Relaxed structures from a DFT study of O on C's site at the C core of the basal 90° Shockley partial in SiC (P63mc)

They can include metastable forms and reference structures, such as a clean host or a free molecule. Learned potentials proposed many of the starting structures, and made any amorphous part.

The host after the guest has left (448 C and 448 Si atoms), relaxed in r2SCAN:
896
Lattice="19.5527 -20.1928 -1.5565 17.7566 20.1928 1.5522 0 0 12.3107" pbc="T T T"
Si 8.748 -2.303 -0.065
C 17.592 -17.966 -0.021
Si 19.39 -17.351 -0.021
C 19.469 -15.457 -0.014
Si 15.946 -14.791 -0.013
Si 21.261 -14.841 -0.013
C 15.972 -12.9 -0.011
C 21.292 -12.935 -0.01
Si 14.207 -12.265 -0.01
Si 19.519 -12.294 -0.011
Si 24.864 -12.32 -0.011
C 14.2 -10.39 -0.009
C 19.522 -10.4 -0.01
C 24.869 -10.406 -0.008
Si 12.424 -9.773 -0.008
Si 17.742 -9.763 -0.009
Si 23.086 -9.763 -0.009
Si 28.434 -9.759 -0.01
C 12.399 -7.894 -0.01
C 17.715 -7.869 -0.009
C 23.073 -7.851 -0.008
C 28.438 -7.83 -0.005
Si 8.866 -7.328 -0.02
Si 14.157 -7.26 -0.01
Si 19.485 -7.242 -0.009
Si 24.854 -7.202 -0.006
Si 30.229 -7.203 -0.014
C 8.85 -5.467 -0.039
C 14.104 -5.378 -0.012
C 19.428 -5.351 -0.009
C 24.824 -5.289 -0.003
C 30.253 -5.287 -0.02
Si 5.371 -4.883 0.037
Si 10.582 -4.791 -0.021
Si 15.854 -4.734 -0.01
Si 21.194 -4.708 -0.01
Si 32.073 -4.688 -0.012
Si 26.613 -4.619 0.031
C 10.516 -2.9 -0.032
C 15.741 -2.841 -0.011
C 21.079 -2.813 -0.013
C 32.156 -2.782 -0.019
Si 3.724 -2.352 -0.007
Si 13.946 -2.225 -0.014
Si 19.258 -2.197 -0.009
Si 24.639 -2.118 0.011
Si 30.369 -2.105 -0.031
C 13.724 -0.34 -0.016
C 19.056 -0.312 -0.007
C 36.014 -0.309 -0.012
C 5.417 -3.04 0.102
C 26.56 -2.684 0.09
Si 6.757 0.212 0.203
Si 27.173 0.539 0.368
Si 9.31 0.237 1.381
Si 25.082 0.533 1.401
C 20.268 -17.995 1.51
C 22.148 -15.494 1.52
C 16.815 -15.43 1.523
Si 23.948 -14.878 1.529
Si 18.596 -14.813 1.523
C 23.968 -12.958 1.529
C 13.328 -12.874 1.529
C 18.628 -12.915 1.527
Si 16.86 -12.278 1.527
Si 22.19 -12.309 1.528
C 11.546 -10.398 1.531
C 16.858 -10.393 1.528
C 22.194 -10.405 1.53
C 27.542 -10.41 1.529
Si 9.768 -9.794 1.532
Si 15.081 -9.765 1.529
Si 20.41 -9.767 1.529
Si 25.761 -9.76 1.531
C 9.751 -7.925 1.524
C 15.052 -7.879 1.526
C 20.387 -7.866 1.53
C 25.759 -7.836 1.533
Si 11.508 -7.289 1.524
Si 16.815 -7.249 1.528
Si 22.164 -7.23 1.531
Si 27.544 -7.189 1.538
C 11.47 -5.413 1.517
C 16.757 -5.362 1.528
C 22.113 -5.334 1.531
C 27.551 -5.269 1.547
Si 7.992 -4.894 1.508
Si 13.211 -4.757 1.524
Si 18.514 -4.723 1.528
Si 23.886 -4.679 1.534
Si 29.378 -4.654 1.533
C 8.007 -3.064 1.47
C 13.117 -2.866 1.523
C 18.396 -2.83 1.527
C 23.771 -2.784 1.534
C 29.449 -2.757 1.531
Si 11.334 -2.264 1.515
Si 16.588 -2.209 1.529
Si 21.934 -2.177 1.53
Si 33.11 -2.172 1.524
C 11.093 -0.378 1.53
C 1.425 -0.338 1.49
C 16.369 -0.324 1.539
C 21.694 -0.295 1.527
C 33.363 -0.279 1.495
Si 3.303 0.252 1.456
Si 14.538 0.296 1.55
Si 19.896 0.327 1.534
Si 35.168 0.335 1.514
Si 29.926 0.398 1.521
C 3.437 2.15 1.51
C 9.005 2.131 1.507
C 14.393 2.19 1.544
C 19.734 2.219 1.538
Si 5.279 2.745 1.55
Si 10.784 2.783 1.537
Si 16.165 2.825 1.541
Si 21.478 2.862 1.538
Si 31.864 2.899 1.54
C 5.291 4.663 1.544
C 10.714 4.682 1.539
C 16.081 4.716 1.542
C 21.405 4.746 1.546
C 31.927 4.786 1.542
Si 7.09 5.304 1.524
Si 12.492 5.332 1.542
Si 17.85 5.354 1.544
Si 28.432 5.464 1.549
C 7.093 7.226 1.537
C 12.457 7.24 1.543
C 17.805 7.248 1.546
C 28.43 7.329 1.546
Si 10.668 7.867 1.545
Si 16.021 7.871 1.546
Si 21.345 7.879 1.549
C 10.662 9.781 1.547
C 16.006 9.764 1.548
C 21.325 9.754 1.55
C 26.643 9.782 1.548
Si 14.229 10.406 1.548
Si 19.552 10.381 1.549
C 14.244 12.31 1.549
C 19.554 12.266 1.549
Si 16.03 12.925 1.549
C 16.08 14.817 1.55
Si 16.245 17.989 1.549
C 6.233 -5.501 1.564
C 2.86 -2.906 1.559
Si 6.322 -2.388 1.62
Si 27.657 -2.091 1.606
C 30.089 2.293 1.556
C 24.919 2.385 1.551
Si 26.669 2.993 1.602
C 26.672 4.849 1.575
Si 23.155 5.4 1.554
C 23.123 7.278 1.553
Si 26.654 7.921 1.554
Si 24.866 10.382 1.551
C 24.856 12.249 1.553
Si 21.327 12.867 1.553
C 21.352 14.737 1.556
Si 17.874 15.433 1.552
C 17.986 17.329 1.553
C 28.156 -0.237 1.736
C 6.798 -0.559 1.947
C 8.28 -0.559 2.669
Si 8.785 -2.375 2.985
Si 24.679 -2.122 3.043
C 24.413 -0.239 2.998
C 30.82 -0.246 3.011
Si 22.559 0.357 3.045
Si 32.564 0.364 3.044
Si 7.968 2.734 3.033
C 17.592 -17.966 3.052
Si 19.39 -17.351 3.052
C 19.469 -15.457 3.059
Si 15.957 -14.778 3.064
Si 21.262 -14.841 3.061
C 15.98 -12.892 3.067
C 21.293 -12.935 3.065
Si 14.211 -12.267 3.069
Si 19.519 -12.295 3.066
Si 24.863 -12.324 3.069
C 14.203 -10.392 3.069
C 19.521 -10.4 3.068
C 24.868 -10.409 3.07
Si 12.426 -9.777 3.067
Si 17.741 -9.765 3.068
Si 23.085 -9.765 3.069
Si 28.433 -9.761 3.071
C 12.401 -7.903 3.06
C 17.712 -7.871 3.068
C 23.073 -7.852 3.069
C 28.438 -7.831 3.077
Si 8.872 -7.341 3.07
Si 14.159 -7.267 3.063
Si 19.483 -7.243 3.068
Si 24.855 -7.204 3.071
Si 30.229 -7.203 3.078
C 8.862 -5.484 3.057
C 14.109 -5.388 3.059
C 19.425 -5.352 3.068
C 24.826 -5.293 3.07
C 30.255 -5.287 3.084
Si 5.388 -4.842 3.105
Si 10.597 -4.816 3.062
Si 15.855 -4.737 3.066
Si 21.191 -4.711 3.068
Si 32.079 -4.695 3.073
Si 26.616 -4.622 3.076
C 10.554 -2.924 3.065
C 15.745 -2.844 3.067
C 21.071 -2.818 3.066
C 32.175 -2.8 3.074
C 26.568 -2.689 3.077
Si 3.768 -2.271 3.095
Si 13.948 -2.237 3.071
Si 19.253 -2.199 3.067
Si 30.407 -2.108 3.067
C 3.998 -0.373 3.081
C 13.674 -0.354 3.114
C 19.041 -0.315 3.062
C 36.027 -0.306 3.05
Si 0.553 0.308 3.051
Si 17.24 0.313 3.068
C 6.103 2.118 3.121
C 11.681 2.136 3.094
C 17.08 2.206 3.074
C 22.363 2.244 3.079
C 32.718 2.259 3.071
C 27.533 2.38 3.148
Si 2.536 2.795 3.066
Si 13.47 2.793 3.088
Si 18.835 2.842 3.074
Si 24.079 2.928 3.101
Si 34.496 2.872 3.068
Si 29.283 3.004 3.091
C 7.974 4.65 3.056
C 13.392 4.69 3.082
C 18.751 4.728 3.081
C 24.039 4.799 3.103
C 29.306 4.857 3.083
Si 9.778 5.29 3.076
Si 15.171 5.34 3.083
Si 20.509 5.369 3.084
Si 25.79 5.446 3.109
Si 31.076 5.444 3.081
C 9.77 7.216 3.081
C 15.13 7.242 3.084
C 20.468 7.256 3.087
C 25.775 7.313 3.096
Si 7.987 7.862 3.08
Si 13.342 7.867 3.086
Si 18.688 7.872 3.086
Si 23.998 7.9 3.092
Si 29.312 7.929 3.085
C 13.334 9.772 3.087
C 18.669 9.756 3.088
C 23.983 9.765 3.09
Si 11.554 10.425 3.087
Si 16.896 10.395 3.086
Si 22.206 10.375 3.09
C 22.203 12.249 3.093
C 11.564 12.347 3.088
C 16.908 12.291 3.088
Si 23.978 12.84 3.102
Si 18.687 12.903 3.089
Si 13.36 12.953 3.086
C 18.733 14.79 3.092
C 13.402 14.853 3.085
Si 20.516 15.394 3.1
Si 15.211 15.465 3.087
C 15.318 17.363 3.085
Si 18.903 17.963 3.085
C 5.464 -2.966 3.153
Si 5.778 0.232 3.24
Si 11.798 0.237 3.151
Si 27.878 0.567 3.441
Si 8.322 0.208 4.412
Si 29.972 0.545 4.469
C 20.244 -17.986 4.596
C 22.135 -15.477 4.606
C 16.815 -15.434 4.601
Si 23.937 -14.867 4.619
Si 18.597 -14.815 4.602
C 23.964 -12.953 4.611
C 13.327 -12.882 4.608
C 18.63 -12.917 4.605
Si 16.862 -12.279 4.606
Si 22.187 -12.308 4.607
C 11.55 -10.4 4.609
C 16.858 -10.394 4.608
C 22.192 -10.404 4.607
C 27.54 -10.413 4.608
Si 9.771 -9.803 4.611
Si 15.081 -9.765 4.607
Si 20.41 -9.766 4.607
Si 25.76 -9.761 4.609
C 9.757 -7.941 4.606
C 15.05 -7.88 4.606
C 20.388 -7.864 4.607
C 25.757 -7.835 4.611
Si 11.517 -7.311 4.6
Si 16.814 -7.251 4.606
Si 22.166 -7.228 4.608
Si 27.539 -7.18 4.616
C 6.24 -5.473 4.636
C 11.489 -5.446 4.593
C 16.757 -5.365 4.605
C 22.119 -5.329 4.607
C 27.528 -5.245 4.626
Si 8.002 -4.876 4.596
Si 13.23 -4.785 4.606
Si 18.515 -4.725 4.606
Si 23.897 -4.672 4.606
Si 29.332 -4.603 4.609
C 8.036 -3.019 4.564
C 2.873 -2.878 4.633
C 13.162 -2.904 4.609
C 18.399 -2.833 4.606
C 23.805 -2.769 4.597
C 29.331 -2.628 4.603
Si 11.392 -2.354 4.633
Si 16.597 -2.213 4.606
Si 21.945 -2.176 4.598
Si 33.121 -2.172 4.601
C 1.364 -0.328 4.619
C 16.403 -0.327 4.606
C 21.696 -0.296 4.573
C 33.366 -0.28 4.593
Si 3.184 0.283 4.639
Si 14.593 0.294 4.614
Si 19.896 0.326 4.591
Si 35.171 0.336 4.595
Si 25.122 0.386 4.598
C 8.811 2.08 4.559
C 3.39 2.171 4.631
C 14.413 2.187 4.613
C 19.731 2.218 4.61
C 24.965 2.284 4.632
C 30.148 2.395 4.619
Si 10.698 2.692 4.613
Si 16.176 2.827 4.614
Si 21.472 2.862 4.614
Si 31.899 2.941 4.613
C 10.67 4.627 4.618
C 5.276 4.674 4.639
C 16.085 4.716 4.618
C 21.403 4.747 4.622
C 31.948 4.814 4.617
Si 7.08 5.292 4.614
Si 12.466 5.304 4.618
Si 17.852 5.355 4.62
Si 23.149 5.413 4.629
Si 28.432 5.453 4.632
C 7.09 7.218 4.619
C 12.444 7.222 4.621
C 17.806 7.249 4.624
C 23.12 7.286 4.63
C 28.431 7.322 4.627
Si 10.661 7.861 4.621
Si 16.021 7.871 4.622
Si 21.343 7.882 4.627
Si 26.656 7.918 4.632
C 10.66 9.777 4.624
C 16.007 9.765 4.624
C 21.325 9.756 4.629
C 26.645 9.778 4.625
Si 14.23 10.408 4.624
Si 19.554 10.387 4.626
Si 24.867 10.377 4.632
C 24.86 12.242 4.637
C 14.245 12.313 4.625
C 19.56 12.275 4.628
Si 16.033 12.928 4.625
Si 21.335 12.88 4.632
C 16.083 14.822 4.626
C 21.37 14.758 4.639
Si 17.878 15.443 4.628
C 17.993 17.343 4.627
Si 16.248 17.992 4.621
Si 6.356 -2.308 4.684
Si 27.377 -2.064 4.672
Si 5.223 2.77 4.665
Si 26.675 2.975 4.675
C 26.67 4.836 4.651
C 11.003 -0.525 4.827
C 6.577 -0.41 4.814
C 26.897 -0.232 4.796
C 9.47 -0.559 5.593
Si 8.953 -2.386 6.027
C 17.588 -17.967 6.133
Si 19.383 -17.348 6.138
C 19.467 -15.455 6.143
Si 15.948 -14.793 6.141
Si 21.258 -14.836 6.149
C 15.975 -12.902 6.144
C 21.292 -12.932 6.148
Si 14.21 -12.267 6.145
Si 19.519 -12.293 6.145
C 14.203 -10.392 6.147
C 19.521 -10.4 6.146
C 24.868 -10.409 6.149
Si 12.426 -9.779 6.149
Si 17.741 -9.764 6.146
Si 23.085 -9.765 6.147
Si 28.433 -9.76 6.145
C 12.401 -7.904 6.148
C 17.713 -7.87 6.146
C 23.072 -7.852 6.147
C 28.438 -7.831 6.15
Si 8.872 -7.35 6.144
Si 14.16 -7.271 6.148
Si 19.484 -7.242 6.146
Si 24.854 -7.203 6.149
Si 30.229 -7.203 6.14
C 8.873 -5.501 6.129
C 14.114 -5.394 6.15
C 19.427 -5.352 6.145
C 30.253 -5.286 6.134
Si 15.862 -4.742 6.148
Si 21.194 -4.709 6.145
Si 32.072 -4.687 6.142
C 21.08 -2.814 6.14
C 32.155 -2.781 6.133
Si 19.26 -2.199 6.143
Si 30.369 -2.105 6.123
C 19.064 -0.314 6.14
C 24.236 -0.263 6.101
C 36.002 -0.307 6.131
C 30.643 -0.213 6.073
Si 0.488 0.316 6.141
Si 17.257 0.313 6.145
Si 22.492 0.348 6.125
Si 32.499 0.374 6.114
C 11.711 2.133 6.138
C 22.353 2.243 6.149
C 32.708 2.26 6.148
Si 7.973 2.717 6.143
Si 13.486 2.805 6.145
Si 34.494 2.867 6.148
Si 24.862 -12.324 6.151
C 24.823 -5.29 6.152
Si 10.627 -4.879 6.153
Si 5.391 -4.817 6.172
Si 26.613 -4.619 6.186
C 10.637 -3.048 6.161
C 5.472 -2.924 6.208
C 15.762 -2.851 6.15
C 26.559 -2.684 6.245
Si 3.766 -2.251 6.181
Si 13.978 -2.243 6.152
Si 24.638 -2.118 6.165
C 4.028 -0.36 6.215
C 13.796 -0.354 6.158
Si 12.001 0.239 6.193
C 6.115 2.129 6.242
C 17.086 2.206 6.15
C 27.521 2.356 6.226
Si 2.503 2.822 6.164
Si 18.84 2.84 6.152
Si 24.073 2.932 6.154
Si 29.275 2.951 6.174
C 7.975 4.639 6.154
C 13.398 4.697 6.154
C 18.754 4.727 6.158
C 24.036 4.801 6.161
C 29.3 4.825 6.169
Si 9.774 5.288 6.154
Si 15.175 5.344 6.155
Si 20.511 5.369 6.161
Si 25.79 5.444 6.183
Si 31.07 5.431 6.159
C 9.768 7.215 6.158
C 15.132 7.244 6.16
C 20.469 7.256 6.165
C 25.775 7.311 6.173
Si 7.985 7.859 6.16
Si 13.342 7.866 6.157
Si 18.689 7.874 6.163
Si 23.997 7.898 6.17
Si 29.315 7.929 6.163
C 13.335 9.77 6.16
C 18.671 9.76 6.164
C 23.982 9.763 6.17
Si 11.556 10.419 6.162
Si 16.898 10.398 6.163
Si 22.209 10.38 6.167
C 11.57 12.335 6.165
C 16.911 12.295 6.164
C 22.209 12.257 6.17
Si 18.691 12.911 6.166
Si 23.981 12.855 6.176
Si 13.363 12.951 6.165
C 13.407 14.85 6.166
C 18.738 14.8 6.168
Si 20.523 15.417 6.175
Si 15.213 15.465 6.164
C 15.324 17.363 6.16
Si 18.899 17.97 6.171
Si 5.903 0.239 6.387
Si 27.173 0.539 6.523
Si 9.437 0.196 7.424
Si 8.005 -4.869 7.648
C 8.044 -3.017 7.577
C 33.354 -0.28 7.646
Si 25.081 0.533 7.557
C 9.001 2.082 7.612
C 20.242 -17.991 7.682
C 22.136 -15.482 7.693
C 16.815 -15.432 7.68
Si 23.941 -14.876 7.707
Si 18.595 -14.812 7.681
C 23.964 -12.958 7.693
C 13.329 -12.875 7.685
C 18.628 -12.915 7.683
Si 16.86 -12.279 7.683
Si 22.187 -12.308 7.688
C 11.547 -10.398 7.69
C 16.858 -10.394 7.684
C 22.193 -10.404 7.686
C 27.542 -10.41 7.685
Si 9.769 -9.797 7.693
Si 15.081 -9.766 7.687
Si 20.409 -9.767 7.685
Si 25.761 -9.76 7.687
C 9.753 -7.93 7.692
C 15.052 -7.881 7.688
C 20.387 -7.866 7.685
C 25.758 -7.836 7.688
Si 11.518 -7.311 7.696
Si 16.816 -7.251 7.687
Si 22.163 -7.231 7.686
Si 27.544 -7.188 7.692
C 6.237 -5.467 7.702
C 11.49 -5.45 7.702
C 16.76 -5.365 7.687
C 22.112 -5.335 7.686
C 27.551 -5.268 7.702
Si 13.225 -4.772 7.69
Si 18.518 -4.726 7.686
Si 23.886 -4.679 7.689
Si 29.378 -4.654 7.687
C 2.843 -2.898 7.688
C 13.153 -2.883 7.696
C 18.407 -2.833 7.685
C 23.771 -2.784 7.689
C 29.45 -2.757 7.686
Si 11.382 -2.296 7.689
Si 16.607 -2.212 7.689
Si 21.934 -2.178 7.685
Si 33.106 -2.172 7.676
C 11.206 -0.402 7.72
C 1.306 -0.329 7.678
C 16.421 -0.326 7.689
C 21.695 -0.296 7.682
Si 3.106 0.292 7.682
Si 14.621 0.3 7.696
Si 19.897 0.326 7.688
Si 35.153 0.335 7.663
Si 29.929 0.398 7.675
C 3.366 2.18 7.708
C 14.417 2.194 7.685
C 19.734 2.218 7.692
C 30.09 2.292 7.711
C 24.918 2.385 7.706
Si 10.787 2.773 7.672
Si 16.18 2.831 7.688
Si 21.478 2.862 7.693
Si 31.867 2.897 7.694
C 5.269 4.675 7.724
C 10.707 4.672 7.689
C 16.088 4.72 7.693
C 21.405 4.745 7.701
C 26.672 4.849 7.731
C 31.929 4.784 7.696
Si 7.077 5.287 7.697
Si 12.49 5.33 7.694
Si 17.854 5.357 7.696
Si 23.155 5.4 7.709
Si 28.433 5.464 7.704
C 7.089 7.216 7.699
C 12.454 7.238 7.698
C 17.807 7.25 7.7
C 23.123 7.278 7.709
C 28.431 7.329 7.702
Si 10.663 7.861 7.697
Si 16.023 7.874 7.698
Si 21.346 7.88 7.704
Si 26.655 7.919 7.71
C 10.66 9.777 7.701
C 16.008 9.767 7.7
C 21.327 9.756 7.705
C 26.644 9.78 7.706
Si 14.23 10.407 7.7
Si 19.556 10.389 7.703
Si 24.865 10.379 7.708
C 24.858 12.245 7.711
C 14.245 12.311 7.702
C 19.563 12.278 7.704
Si 16.032 12.927 7.703
Si 21.338 12.887 7.707
C 16.081 14.821 7.703
C 21.374 14.768 7.71
Si 17.874 15.441 7.704
C 17.981 17.337 7.701
Si 16.24 17.991 7.697
Si 6.348 -2.363 7.78
Si 27.657 -2.091 7.761
Si 5.207 2.77 7.758
Si 26.669 2.993 7.757
C 28.157 -0.237 7.89
C 6.748 -0.537 8.159
C 8.367 -0.521 8.787
Si 8.765 -2.347 9.126
C 17.584 -17.967 9.216
Si 19.38 -17.349 9.22
C 19.464 -15.455 9.222
Si 15.957 -14.779 9.22
Si 21.256 -14.836 9.228
C 15.98 -12.893 9.223
C 21.289 -12.932 9.226
Si 14.21 -12.268 9.225
Si 19.517 -12.293 9.224
Si 24.866 -12.324 9.226
C 14.203 -10.393 9.227
C 19.521 -10.399 9.224
C 24.87 -10.408 9.226
Si 12.427 -9.778 9.23
Si 17.741 -9.765 9.224
Si 23.086 -9.764 9.225
Si 28.434 -9.758 9.225
C 12.405 -7.904 9.233
C 17.713 -7.871 9.225
C 23.073 -7.851 9.225
C 28.438 -7.829 9.232
Si 8.864 -7.321 9.226
Si 14.161 -7.265 9.228
Si 19.484 -7.243 9.225
Si 24.855 -7.203 9.226
Si 30.229 -7.203 9.233
C 8.846 -5.451 9.217
C 14.113 -5.384 9.229
C 19.427 -5.353 9.226
C 24.826 -5.292 9.225
C 30.255 -5.287 9.239
Si 5.365 -4.851 9.246
Si 10.591 -4.808 9.22
Si 15.861 -4.737 9.227
Si 21.193 -4.711 9.225
Si 32.079 -4.695 9.229
Si 26.616 -4.622 9.231
C 10.529 -2.925 9.212
C 15.759 -2.845 9.229
C 21.075 -2.818 9.224
C 32.175 -2.8 9.231
C 26.568 -2.688 9.233
Si 3.717 -2.283 9.222
Si 13.972 -2.226 9.231
Si 19.258 -2.2 9.226
Si 24.679 -2.122 9.198
Si 30.407 -2.109 9.223
C 3.884 -0.384 9.187
C 13.785 -0.339 9.237
C 19.05 -0.315 9.223
C 35.978 -0.307 9.214
C 24.412 -0.239 9.154
C 30.82 -0.246 9.167
Si 0.472 0.311 9.22
Si 11.978 0.277 9.233
Si 17.255 0.315 9.23
Si 22.557 0.357 9.201
Si 32.564 0.363 9.202
C 11.737 2.172 9.213
C 17.083 2.209 9.23
C 22.362 2.244 9.235
C 32.718 2.257 9.228
Si 8.008 2.662 9.189
Si 13.505 2.819 9.224
Si 18.837 2.843 9.23
Si 34.495 2.87 9.226
Si 29.284 3.003 9.246
C 7.986 4.611 9.214
C 13.412 4.711 9.231
C 18.753 4.73 9.235
C 29.307 4.856 9.238
Si 9.783 5.29 9.227
Si 15.184 5.352 9.233
Si 20.511 5.37 9.239
Si 31.077 5.443 9.236
C 9.769 7.217 9.235
C 15.137 7.25 9.237
C 20.469 7.257 9.242
Si 7.987 7.862 9.236
Si 13.348 7.875 9.236
Si 18.689 7.875 9.239
Si 23.997 7.9 9.248
Si 29.313 7.929 9.242
C 13.335 9.777 9.238
C 18.67 9.759 9.24
C 23.982 9.765 9.246
Si 11.555 10.426 9.238
Si 16.897 10.397 9.24
Si 22.208 10.379 9.243
C 11.563 12.348 9.241
C 16.908 12.292 9.241
C 22.208 12.256 9.244
Si 18.687 12.906 9.243
Si 23.979 12.86 9.247
Si 13.36 12.953 9.24
C 18.73 14.793 9.243
C 13.4 14.853 9.239
Si 20.511 15.405 9.245
Si 15.208 15.465 9.24
C 15.313 17.363 9.236
Si 18.877 17.967 9.238
C 5.413 -2.988 9.27
C 6.109 2.084 9.299
C 27.534 2.38 9.303
Si 2.508 2.814 9.252
Si 24.078 2.927 9.256
C 24.039 4.799 9.258
Si 25.79 5.446 9.265
C 25.775 7.312 9.253
Si 5.653 0.211 9.475
Si 27.879 0.567 9.597
Si 9.19 0.235 10.548
Si 29.972 0.544 10.626
Si 7.961 -4.824 10.747
C 7.925 -2.923 10.709
Si 11.328 -2.253 10.741
C 11.061 -0.37 10.707
C 21.695 -0.295 10.733
Si 3.1 0.253 10.732
C 9.002 2.127 10.703
Si 10.793 2.783 10.742
C 20.253 -17.991 10.753
C 22.141 -15.487 10.761
C 16.812 -15.433 10.759
Si 23.945 -14.873 10.77
Si 18.593 -14.813 10.761
C 23.965 -12.955 10.764
C 13.325 -12.881 10.764
C 18.627 -12.916 10.762
Si 16.86 -12.278 10.763
Si 22.188 -12.307 10.763
C 11.546 -10.397 10.766
C 16.858 -10.393 10.764
C 22.194 -10.404 10.763
C 27.542 -10.409 10.761
Si 9.769 -9.794 10.766
Si 15.081 -9.763 10.764
Si 20.411 -9.766 10.763
Si 25.762 -9.758 10.764
C 9.753 -7.926 10.759
C 15.053 -7.878 10.765
C 20.389 -7.863 10.763
C 25.758 -7.834 10.766
Si 11.51 -7.288 10.763
Si 16.816 -7.249 10.764
Si 22.166 -7.227 10.764
Si 27.54 -7.179 10.771
C 6.22 -5.476 10.783
C 11.472 -5.413 10.76
C 16.759 -5.363 10.765
C 22.12 -5.329 10.764
C 27.529 -5.244 10.781
Si 13.211 -4.754 10.76
Si 18.516 -4.724 10.764
Si 23.898 -4.672 10.762
Si 29.332 -4.603 10.764
C 2.838 -2.934 10.76
C 13.114 -2.861 10.757
C 18.401 -2.831 10.765
C 23.805 -2.769 10.753
C 29.332 -2.628 10.759
Si 16.6 -2.209 10.767
Si 21.946 -2.175 10.756
Si 33.119 -2.173 10.762
Si 27.377 -2.064 10.827
C 1.306 -0.342 10.757
C 16.41 -0.323 10.772
C 33.358 -0.281 10.759
Si 14.606 0.305 10.774
Si 19.895 0.326 10.753
Si 35.158 0.334 10.766
Si 25.122 0.386 10.753
C 3.399 2.146 10.789
C 14.418 2.199 10.77
C 19.729 2.219 10.769
C 24.965 2.284 10.787
C 30.148 2.395 10.775
Si 5.273 2.728 10.844
Si 16.18 2.833 10.771
Si 21.471 2.862 10.771
Si 31.899 2.941 10.77
Si 26.675 2.975 10.83
C 5.288 4.652 10.806
C 10.715 4.682 10.764
C 16.09 4.722 10.773
C 21.402 4.747 10.777
C 26.67 4.836 10.806
C 31.947 4.814 10.773
Si 7.094 5.281 10.765
Si 12.496 5.336 10.769
Si 17.855 5.358 10.775
Si 23.148 5.413 10.785
Si 28.432 5.453 10.788
C 7.094 7.214 10.771
C 12.458 7.243 10.774
C 17.808 7.251 10.777
C 23.119 7.286 10.786
C 28.43 7.323 10.783
Si 10.668 7.869 10.772
Si 16.024 7.875 10.777
Si 21.343 7.883 10.782
Si 26.655 7.919 10.789
C 10.662 9.782 10.776
C 16.007 9.766 10.778
C 21.324 9.757 10.782
C 26.642 9.78 10.784
Si 14.23 10.409 10.778
Si 19.552 10.384 10.781
Si 24.866 10.383 10.784
C 14.243 12.313 10.779
C 19.555 12.269 10.781
C 24.857 12.253 10.786
Si 16.03 12.926 10.78
Si 21.33 12.871 10.782
C 21.356 14.741 10.78
C 16.077 14.819 10.779
Si 17.87 15.436 10.78
C 17.974 17.333 10.778
Si 16.232 17.989 10.777
Si 6.153 -2.358 10.872
C 26.897 -0.232 10.951
C 5.625 -0.535 11.291
C 4.106 -0.516 12.099
C 8.514 -0.407 12.129
C 30.642 -0.213 12.232
C 24.236 -0.263 12.257
Si 0.508 0.309 12.302
Si 11.904 0.28 12.283
Si 17.243 0.315 12.313
Si 22.493 0.348 12.282
Si 32.497 0.374 12.276
C 11.714 2.173 12.297
C 17.079 2.208 12.313
C 22.353 2.243 12.305
C 32.705 2.26 12.307
Si 2.52 2.806 12.311
Si 8.084 2.766 12.283
Si 13.491 2.815 12.307
Si 18.836 2.84 12.311
Si 24.073 2.932 12.31
Si 34.49 2.868 12.308
Si 29.274 2.951 12.329
C 8.023 4.669 12.297
C 13.406 4.708 12.311
C 18.752 4.728 12.315
C 24.036 4.801 12.316
C 29.299 4.825 12.324
Si 9.807 5.318 12.306
Si 15.18 5.348 12.312
Si 20.51 5.368 12.318
Si 25.789 5.444 12.339
Si 31.069 5.432 12.314
C 9.78 7.233 12.313
C 15.136 7.248 12.315
C 20.468 7.256 12.32
C 25.774 7.311 12.328
Si 7.991 7.864 12.311
Si 13.349 7.874 12.315
Si 18.688 7.872 12.319
Si 23.997 7.9 12.325
Si 29.312 7.931 12.319
C 13.337 9.775 12.317
C 18.668 9.756 12.319
C 23.982 9.766 12.323
Si 11.557 10.421 12.318
Si 16.894 10.394 12.319
Si 22.207 10.377 12.322
C 11.569 12.336 12.32
C 16.904 12.288 12.319
C 22.204 12.253 12.323
Si 18.682 12.898 12.32
Si 23.976 12.855 12.326
Si 13.362 12.95 12.321
C 13.407 14.849 12.323
C 18.723 14.782 12.321
Si 20.505 15.379 12.318
Si 15.212 15.463 12.321
C 15.322 17.361 12.321
Si 18.878 17.952 12.319
C 6.298 2.107 12.376
C 27.521 2.356 12.381
